Relaxed crystal structures

K2ZnTiO4 (Pca21), relaxed in HSE06:
{"group": "Pca2_1", "cell": {"a": 11.348, "b": 5.661, "c": 16.021}, "sites": [["K", "4a", 0.008, 0.0142, 0], ["K", "4a", 0.011, 0.5088, 0.3819], ["K", "4a", 0.232, 0.0369, 0.6258], ["K", "4a", 0.234, 0.5347, 0.7588], ["Zn", "4a", 0.0112, 0.0173, 0.2511], ["Zn", "4a", 0.2359, 0.5209, 0.5068], ["Ti", "4a", 0.0113, 0.5195, 0.1312], ["Ti", "4a", 0.2343, 0.0181, 0.8757], ["O", "4a", 0.0152, 0.7912, 0.6506], ["O", "4a", 0.0224, 0.3157, 0.7252], ["O", "4a", 0.0849, 0.3882, 0.547], ["O", "4a", 0.0981, 0.8858, 0.8403], ["O", "4a", 0.1636, 0.5803, 0.1032], ["O", "4a", 0.1736, 0.081, 0.2862], ["O", "4a", 0.1947, 0.809, 0.4449], ["O", "4a", 0.1959, 0.2876, 0.9304]]}
